Relaxed structures from a DFT study of the aqueous equilibrium [Zr(HPO4)(OH)2(H2O)3] + H3PO4 + H2O ⇌ [Zr(HPO4)(H2PO4)(OH)(H2O)5]; ligand, in any protonation state: phosphate

They can include metastable forms and fragments. Learned potentials proposed many of the starting structures.

A dissolved species (10 H, 12 O, 2 P and 1 Zr atoms, singlet), relaxed in B3LYP-D4 in a continuum of water:
25
pbc="F F F"
Zr 0.912 -0.293 0.385
O -2.821 1.348 0.215
P -2.206 0.474 -0.823
O -1.093 -0.45 -0.332
O -3.377 -0.387 -1.463
O -1.608 1.302 -2.045
O 0.664 1.809 0.786
P 0.166 1.69 2.266
O 0.277 0.131 2.393
O 0.89 2.478 3.294
O -1.367 2.106 2.302
O 1.15 0.877 -1.623
O 1.149 -1.846 -1.299
O 0.574 -2.281 1.42
O 2.848 -0.418 0.554
H 1.591 0.389 -2.34
H 3.743 -0.608 0.25
H 0.031 -2.246 2.226
H 0.36 -2.331 -1.591
H -3.106 -0.974 -2.191
H -1.917 1.793 1.521
H 1.861 -2.502 -1.21
H 0.291 -3.063 0.917
H -0.622 1.271 -2.072
H 1.61 1.73 -1.541

A dissolved species (12 H, 13 O, 2 P and 1 Zr atoms, singlet), relaxed in B3LYP-D4 in a continuum of water:
28
pbc="F F F"
Zr -0.378 0.237 1.09
O -0.49 1.551 -0.571
P 0.211 1.678 -1.931
O -0.1 3.106 -2.546
O -0.503 0.768 -2.985
O 1.684 1.395 -1.799
O 0.59 -1.338 0.139
P 0.717 -2.032 -1.256
O 2.011 -1.355 -1.937
O -0.523 -1.618 -2.072
O 0.977 -3.499 -1.168
O -1.539 1.375 2.171
O -2.092 -0.595 -0.178
O 1.64 1.277 0.928
O -1.423 -1.521 2.213
O 0.818 -0.174 2.993
H 0.343 3.849 -2.1
H -0.532 -0.222 -2.689
H 1.988 -0.364 -1.925
H -2.233 1.533 2.821
H -2.682 0.09 -0.533
H -1.667 -1.038 -0.974
H 1.904 1.367 -0.026
H 2.399 0.899 1.402
H -0.838 -2.237 2.512
H -2.096 -1.942 1.652
H 0.314 -0.327 3.81
H 1.5 -0.867 2.96

A dissolved species (10 H, 12 O, 2 P and 1 Zr atoms, singlet), relaxed in B3LYP-D4 in a continuum of water:
25
pbc="F F F"
Zr 0.088 0.043 -0.367
O -0.145 1.415 3.14
P -0.051 -0.077 2.932
O 0.643 -0.324 1.523
O 0.925 -0.746 4.012
O -1.336 -0.861 2.965
O 1.846 -0.742 -1.29
P 1.23 -2.072 -1.84
O -0.221 -1.862 -1.294
O 1.916 -3.335 -1.49
O 1.187 -1.982 -3.438
O 1.442 1.778 -0.766
O -0.802 1.911 0.609
O -1.918 -0.68 0.386
O -1.056 0.844 -2.126
H 1.745 -0.248 4.172
H 0.742 -1.19 -3.787
H 1.144 2.699 -0.696
H 2.139 1.728 -1.441
H -0.611 1.925 1.597
H -1.76 2.033 0.508
H -1.874 -0.829 1.383
H -2.176 -1.529 -0.011
H -1.32 1.779 -2.172
H -1.78 0.322 -2.51

A dissolved species (10 H, 12 O, 2 P and 1 Zr atoms, singlet), relaxed in B3LYP-D4 in a continuum of water:
25
pbc="F F F"
Zr 0.17 -1.564 -0.304
O 1.017 0.398 -0.475
P 0.764 1.878 -0.259
O -0.417 2.346 -1.233
O 2.092 2.579 -0.772
O 0.368 2.288 1.12
O -0.376 -1.188 1.653
P -0.609 -0.265 2.863
O -1.618 0.882 2.404
O 0.76 0.498 3.157
O -1.105 -0.949 4.076
O 0.551 -1.433 -2.556
O 1.88 -2.49 0.035
O -0.982 -3.113 -0.698
O -1.755 -0.336 -0.877
H -0.225 2.252 -2.183
H 2.13 3.541 -0.626
H -1.167 1.533 1.811
H 0.926 1.202 2.48
H 0.764 -0.567 -2.942
H -0.062 -1.87 -3.17
H 2.765 -2.173 0.264
H -1.825 -3.31 -1.127
H -2.378 -0.74 -1.502
H -1.666 0.598 -1.139

A dissolved species with 12 outer waters (34 H, 24 O, 2 P and 1 Zr atoms, singlet), relaxed in B3LYP-D4 in a continuum of water:
61
pbc="F F F"
Zr 0.174 -0.124 -0.059
O -3.412 1.668 -0.185
P -2.671 1.305 -1.434
O -1.51 0.321 -1.224
O -3.652 0.698 -2.493
O -2.069 2.592 -2.149
O 0.072 1.716 1.136
P -0.908 1.188 2.24
O -1.087 -0.253 1.693
O -0.399 1.288 3.642
O -2.273 1.972 2.136
O 1.32 1.423 -1.138
O 0.946 -1.17 -1.994
O -0.635 -2.252 -0.031
O 1.849 -0.88 0.809
H 1.67 1.334 -2.058
H 2.02 -1.841 0.814
H -1.279 -2.474 0.701
H 0.249 -1.733 -2.434
H -3.19 0.178 -3.253
H -2.726 1.878 1.232
H 1.689 -1.765 -1.801
H 0.107 -2.895 0.118
H -1.492 3.149 -1.525
H 1.867 2.069 -0.61
O -0.642 3.904 -0.398
H 0.173 4.277 -0.767
H -0.344 3.165 0.185
O 2.582 2.916 0.672
H 1.766 2.729 1.177
H 3.195 2.189 0.944
O 1.544 -0.796 3.625
H 1.718 -0.749 2.658
H 0.898 -0.072 3.778
O 4.032 0.662 1.309
H 4.707 0.471 0.641
H 3.279 0.05 1.1
O -1.296 3.203 5.394
H -0.536 3.412 5.957
H -0.959 2.522 4.765
O 1.851 0.841 -3.7
H 1.692 -0.077 -3.399
H 2.699 0.836 -4.169
O -2.087 -3.11 2.051
H -2.381 -4.021 1.898
H -1.288 -3.192 2.626
O -1.165 -2.567 -2.81
H -1.073 -3.468 -3.157
H -1.338 -2.663 -1.851
O -0.707 1.619 -4.533
H -1.074 2.067 -3.745
H 0.22 1.403 -4.295
O 0.335 -3.219 3.378
H 0.471 -3.754 4.174
H 0.74 -2.331 3.571
O 1.443 -3.685 0.905
H 1.774 -4.575 0.716
H 1.117 -3.695 1.838
O -2.381 -0.547 -4.335
H -1.686 0.142 -4.486
H -1.938 -1.276 -3.847

A dissolved species with 12 outer waters (34 H, 24 O, 2 P and 1 Zr atoms, singlet), relaxed in B3LYP-D4 in a continuum of water:
61
pbc="F F F"
Zr -0.544 -0.268 0.02
O -4.545 0.243 -0.008
P -3.741 -0.362 -1.112
O -2.399 -0.973 -0.672
O -4.601 -1.45 -1.837
O -3.372 0.71 -2.241
O -1.467 1.628 0.509
P -1.837 1.333 1.987
O -1.268 -0.121 2.057
O -1.277 2.27 3.009
O -3.411 1.3 2.119
O -0.71 1.062 -1.853
O 0.154 -1.701 -1.635
O 0.001 -2.128 1.13
O 1.396 0.358 0.012
H -0.274 0.752 -2.687
H 1.818 0.588 -0.83
H 0.453 -1.933 2.016
H -0.489 -2.396 -1.855
H -4.113 -2.002 -2.548
H -3.872 0.878 1.323
H 1.04 -2.162 -1.479
H 0.547 -2.799 0.69
H -2.426 1.013 -2.159
H -0.384 1.991 -1.654
O 2.439 -2.904 -1.139
H 3.076 -2.889 -1.87
H 2.883 -2.443 -0.388
O 1.197 1.168 3.87
H 0.322 1.55 3.632
H 1.816 1.594 3.25
O -2.41 -0.513 -4.778
H -2.836 0.017 -4.079
H -1.449 -0.41 -4.605
O 3.189 -1.448 1.071
H 2.557 -0.772 0.722
H 3.953 -0.921 1.398
O 1.436 -1.541 3.24
H 2.216 -1.556 2.641
H 1.313 -0.586 3.465
O 0.13 3.512 -1.232
H 0.978 3.765 -1.627
H 0.251 3.636 -0.257
O 4.877 0.369 2.31
H 5.678 0.718 1.891
H 4.184 1.045 2.135
O 0.533 3.909 1.51
H 1.333 3.358 1.637
H -0.147 3.445 2.045
O 0.261 -0.221 -4.007
H 0.463 -0.929 -3.362
H 1.078 -0.051 -4.5
O 2.765 2.107 1.598
H 2.27 1.485 1.003
H 3.286 2.673 1.008
O -3.364 -2.783 -3.668
H -2.92 -2.035 -4.151
H -2.644 -3.311 -3.288
O -1.445 -1.711 4.314
H -1.418 -1.144 3.51
H -0.529 -2.014 4.4

A dissolved species with 12 outer waters (36 H, 25 O, 2 P and 1 Zr atoms, singlet), relaxed in B3LYP-D4 in a continuum of water:
64
pbc="F F F"
Zr 0.104 0.659 1.065
O -0.05 2.152 -0.409
P 0.739 2.734 -1.59
O 0.162 4.15 -1.925
O 0.419 1.872 -2.883
O 2.215 2.77 -1.309
O 1.567 -0.459 0.048
P 2.029 -0.858 -1.382
O 3.216 0.158 -1.744
O 0.869 -0.609 -2.352
O 2.595 -2.25 -1.402
O -1.607 1.229 1.879
O -1.23 -0.225 -0.635
O 1.828 2.082 1.393
O -0.438 -1.517 1.658
O 0.935 0.354 3.149
H -0.866 4.139 -2.015
H 0.598 0.876 -2.752
H 2.968 1.11 -1.616
H -2.297 0.71 2.358
H -1.858 0.48 -0.911
H -0.633 -0.412 -1.4
H 2.153 2.433 0.53
H 2.642 1.809 1.906
H 0.178 -2.213 1.286
H -1.347 -1.787 1.377
H 0.313 -0.126 3.749
H 1.743 -0.214 3.082
O -3.142 -0.309 -3.491
H -3.376 -0.274 -2.552
H -2.383 -0.943 -3.542
O -3.402 -0.455 3.127
H -2.705 -0.806 3.717
H -3.391 -1.055 2.353
O -3.073 1.865 -0.441
H -2.675 1.782 0.456
H -4.011 1.651 -0.333
O -2.97 -1.94 0.733
H -3.246 -2.804 0.392
H -2.617 -1.442 -0.032
O 4.899 -2.563 0.105
H 4.66 -2.104 0.926
H 4.093 -2.467 -0.455
O 1.175 -3.448 0.7
H 1.692 -3.118 -0.073
H 0.669 -4.204 0.365
O -0.985 -2.003 -3.765
H -1.13 -2.869 -3.356
H -0.243 -1.598 -3.255
O 3.04 -1.21 2.32
H 2.95 -2.137 2.585
H 2.601 -1.132 1.445
O -2.054 2.134 -4.242
H -1.146 2.041 -3.89
H -2.489 1.285 -3.988
O 4.086 1.332 2.611
H 3.931 0.364 2.649
H 4.154 1.614 3.537
O -2.391 3.927 -2.18
H -2.661 3.301 -1.467
H -2.405 3.356 -2.989
O -0.936 -1.244 4.347
H -0.754 -1.687 3.49
H -0.718 -1.889 5.037

A dissolved species with 12 outer waters (36 H, 25 O, 2 P and 1 Zr atoms, singlet), relaxed in B3LYP-D4 in a continuum of water:
64
pbc="F F F"
Zr -0.402 0.407 0.427
O -0.671 2.071 -0.843
P -0.042 2.725 -2.079
O -0.324 4.263 -2.028
O -0.827 2.232 -3.36
O 1.43 2.415 -2.193
O 0.596 -0.677 -1.06
P 0.629 -0.926 -2.598
O 1.892 -0.1 -3.131
O -0.643 -0.367 -3.222
O 0.889 -2.388 -2.884
O -1.881 1.382 1.483
O -2.085 -0.313 -0.923
O 1.557 1.519 0.424
O -0.978 -1.654 1.099
O 0.608 0.114 2.364
H -0.817 4.598 -1.186
H -0.792 1.219 -3.421
H 1.834 0.858 -2.855
H -2.31 0.953 2.238
H -3.028 -0.001 -0.866
H -1.799 -0.312 -1.869
H 1.75 1.885 -0.472
H 2.375 1.014 0.713
H -0.667 -2.003 1.972
H -0.83 -2.375 0.423
H 0.915 0.911 2.893
H 0.467 -0.663 2.959
O 1.332 2.331 3.576
H 1.191 2.347 4.534
H 0.633 2.922 3.2
O 3.729 0.134 1.06
H 3.434 -0.775 0.8
H 3.881 0.091 2.016
O -0.722 3.713 2.356
H -1.195 2.885 2.078
H -1.28 4.102 3.048
O 3.248 -3.463 -2.096
H 2.391 -3.119 -2.46
H 3.146 -4.427 -2.077
O 2.024 -3.831 2.358
H 2.855 -3.952 2.841
H 2.253 -3.256 1.582
O -0.847 -3.898 -4.371
H -1.58 -4.099 -3.77
H -0.239 -3.333 -3.837
O -4.653 0.491 -0.784
H -4.481 1.411 -0.482
H -5.122 0.064 -0.05
O 2.593 -2.202 0.253
H 2.948 -2.709 -0.518
H 1.816 -1.733 -0.121
O -0.502 -3.612 -0.693
H 0.019 -3.26 -1.45
H 0.08 -4.264 -0.274
O 0.154 -2.275 3.449
H -0.275 -2.623 4.245
H 0.871 -2.915 3.182
O -3.485 2.927 -0.112
H -3.015 2.815 -0.953
H -2.927 2.406 0.522
O -1.579 5.071 0.062
H -2.408 4.548 0.019
H -1.138 4.701 0.863

A dissolved species with 12 outer waters (38 H, 26 O, 2 P and 1 Zr atoms, singlet), relaxed in B3LYP-D4 in a continuum of water:
67
pbc="F F F"
Zr -0.406 0.331 0.2
O -0.612 1.804 -1.29
P -0.011 2.256 -2.623
O -0.242 3.798 -2.772
O -0.849 1.616 -3.801
O 1.45 1.904 -2.745
O 0.531 -0.914 -1.204
P 0.57 -1.419 -2.665
O 1.865 -0.716 -3.322
O -0.677 -0.93 -3.399
O 0.783 -2.911 -2.741
O -2.171 0.696 1.245
O -2.13 -0.461 -1.155
O 1.795 1.186 -0.094
O -0.726 -1.799 0.92
O 0.724 0.039 2.118
H -0.934 4.198 -2.132
H -0.822 0.598 -3.742
H 1.826 0.273 -3.195
H -2.88 0.06 1.068
H -2.844 0.203 -1.347
H -1.754 -0.687 -2.043
H 1.887 1.423 -1.049
H 2.48 0.484 0.093
H -0.928 -2.525 0.266
H -1.158 -2.011 1.787
H 1.21 0.782 2.502
H 0.849 -0.756 2.724
O -0.296 2.424 1.324
H 0.576 2.873 1.461
H -0.744 2.415 2.183
O -1.97 4.822 -1.158
H -2.417 4.147 -0.586
H -1.529 5.427 -0.542
O 2.76 -4.064 -1.283
H 2.025 -3.703 -1.838
H 2.515 -3.782 -0.374
O -1.038 -3.805 -0.836
H -0.376 -3.593 -1.54
H -0.713 -4.619 -0.423
O 2.009 -2.906 1.189
H 2.594 -2.132 1.013
H 1.116 -2.574 0.971
O 4.178 -1.775 -1.973
H 3.485 -1.351 -2.52
H 3.792 -2.66 -1.761
O 1.092 -2.037 3.694
H 1.507 -2.57 2.981
H 0.157 -2.336 3.727
O -3.326 2.961 0.318
H -3.978 3.29 0.954
H -2.876 2.185 0.751
O -4.019 1.368 -1.796
H -3.915 2.02 -1.061
H -4.926 1.037 -1.717
O -2.163 0.379 3.922
H -1.352 0.752 4.301
H -2.118 0.594 2.951
O 3.579 -0.736 0.43
H 4.369 -0.472 0.925
H 3.902 -1.077 -0.451
O 2.209 3.448 1.384
H 2.718 3.284 2.192
H 2.328 2.641 0.832
O -1.662 -2.241 3.413
H -2.399 -2.828 3.637
H -1.925 -1.328 3.704

A dissolved species with 12 outer waters (38 H, 26 O, 2 P and 1 Zr atoms, singlet), relaxed in B3LYP-D4 in a continuum of water:
67
pbc="F F F"
Zr 0.246 -0.192 0.554
O 0.304 1.013 -1.172
P 0.94 1.074 -2.566
O 0.859 2.548 -3.086
O 0.044 0.271 -3.589
O 2.352 0.545 -2.56
O 1.006 -1.895 -0.441
P 1.077 -2.624 -1.813
O 2.457 -2.169 -2.488
O -0.084 -2.147 -2.686
O 1.141 -4.118 -1.617
O -1.424 0.663 1.433
O -1.547 -0.915 -0.797
O 2.527 0.278 0.201
O -0.666 -2.036 1.622
O 1.374 -0.619 2.454
H 0.391 3.209 -2.457
H -0.028 -0.711 -3.324
H 2.517 -1.177 -2.574
H -2.258 0.154 1.389
H -2.025 -0.156 -1.232
H -1.167 -1.443 -1.547
H 2.665 0.385 -0.768
H 3.181 -0.415 0.489
H -0.69 -2.91 1.139
H -1.535 -1.921 2.033
H 2.01 0.07 2.701
H 0.846 -0.827 3.287
O 0.84 1.878 1.463
H 1.363 2.524 0.909
H 0.077 2.37 1.802
O -0.212 4.167 -1.413
H -0.569 5.025 -1.748
H -0.925 3.737 -0.878
O -3.721 -1.031 0.944
H -3.067 -1.311 0.271
H -3.853 -1.808 1.507
O 2.102 3.694 -0.027
H 2.403 4.446 0.504
H 1.314 4.02 -0.524
O -2.899 1.124 -1.936
H -2.743 1.841 -1.275
H -3.851 0.952 -1.903
O 0.017 -0.961 4.675
H -0.59 -0.184 4.558
H -0.557 -1.742 4.66
O -0.359 -5.675 -3.291
H -1.151 -5.151 -3.48
H 0.182 -5.094 -2.7
O -2.14 2.868 0.038
H -2.782 3.386 0.545
H -1.871 2.105 0.621
O 4.333 -1.59 0.922
H 4.819 -1.347 1.724
H 3.744 -2.339 1.189
O -1.396 1.264 4.066
H -2.321 1.333 4.346
H -1.43 1.089 3.086
O 2.426 -3.496 1.42
H 2.065 -3.345 2.306
H 1.829 -2.993 0.825
O -0.749 -4.422 0.397
H -0.491 -5.119 1.019
H -0.052 -4.43 -0.303
O -1.108 6.554 -2.386
H -1.974 6.5 -2.82
H -1.223 7.228 -1.697
